Relaxed crystal structures

PbY4Ti3O14 (R-3m), relaxed in r2SCAN:
{"group": "R-3m", "cell": {"a": 7.246, "c": 17.739}, "sites": [["Y", "3a", 0, 0, 0], ["Y", "9d", 0.5, 0, 0.5], ["Ti", "9e", 0.5, 0, 0], ["Pb", "3b", 0, 0, 0.5], ["O", "6c", 0, 0, 0.1229], ["O", "18h", 0.1343, 0.8657, 0.6857], ["O", "18h", 0.1518, 0.8482, 0.4444]]}

Y4Ti3GeO14 (R-3m), relaxed in r2SCAN:
{"group": "R-3m", "cell": {"a": 7.116, "c": 17.373}, "sites": [["Y", "3a", 0, 0, 0], ["Y", "9d", 0.5, 0, 0.5], ["Ti", "9e", 0.5, 0, 0], ["Ge", "3b", 0, 0, 0.5], ["O", "6c", 0, 0, 0.1255], ["O", "18h", 0.1362, 0.8638, 0.6949], ["O", "18h", 0.132, 0.868, 0.4435]]}

Nd4Zr3TiO14 (R-3m), relaxed in r2SCAN:
{"group": "R-3m", "cell": {"a": 7.503, "c": 18.404}, "sites": [["Nd", "3a", 0, 0, 0], ["Nd", "9d", 0.5, 0, 0.5], ["Zr", "9e", 0.5, 0, 0], ["Ti", "3b", 0, 0, 0.5], ["O", "6c", 0, 0, 0.1256], ["O", "18h", 0.1311, 0.8689, 0.4446], ["O", "18h", 0.1401, 0.8599, 0.6975]]}

Sc4Ti3SnO14 (R-3m), relaxed in r2SCAN:
{"group": "R-3m", "cell": {"a": 6.983, "c": 17.134}, "sites": [["Sc", "3a", 0, 0, 0], ["Sc", "9d", 0.5, 0, 0.5], ["Ti", "9e", 0.5, 0, 0], ["Sn", "3b", 0, 0, 0.5], ["O", "6c", 0, 0, 0.1224], ["O", "18h", 0.1395, 0.8605, 0.6904], ["O", "18h", 0.1505, 0.8495, 0.4472]]}

Nd4TiSn3O14 (R-3m), relaxed in r2SCAN:
{"group": "R-3m", "cell": {"a": 7.442, "c": 18.335}, "sites": [["Nd", "3a", 0, 0, 0], ["Nd", "9d", 0.5, 0, 0.5], ["Sn", "9e", 0.5, 0, 0], ["Ti", "3b", 0, 0, 0.5], ["O", "6c", 0, 0, 0.1251], ["O", "18h", 0.132, 0.868, 0.4439], ["O", "18h", 0.1388, 0.8612, 0.696]]}

Nd4Ti3SnO14 (R-3m), relaxed in r2SCAN:
{"group": "R-3m", "cell": {"a": 7.36, "c": 17.978}, "sites": [["Nd", "3a", 0, 0, 0], ["Nd", "9d", 0.5, 0, 0.5], ["Ti", "9e", 0.5, 0, 0], ["Sn", "3b", 0, 0, 0.5], ["O", "6c", 0, 0, 0.1247], ["O", "18h", 0.1322, 0.8678, 0.6893], ["O", "18h", 0.1395, 0.8605, 0.4417]]}
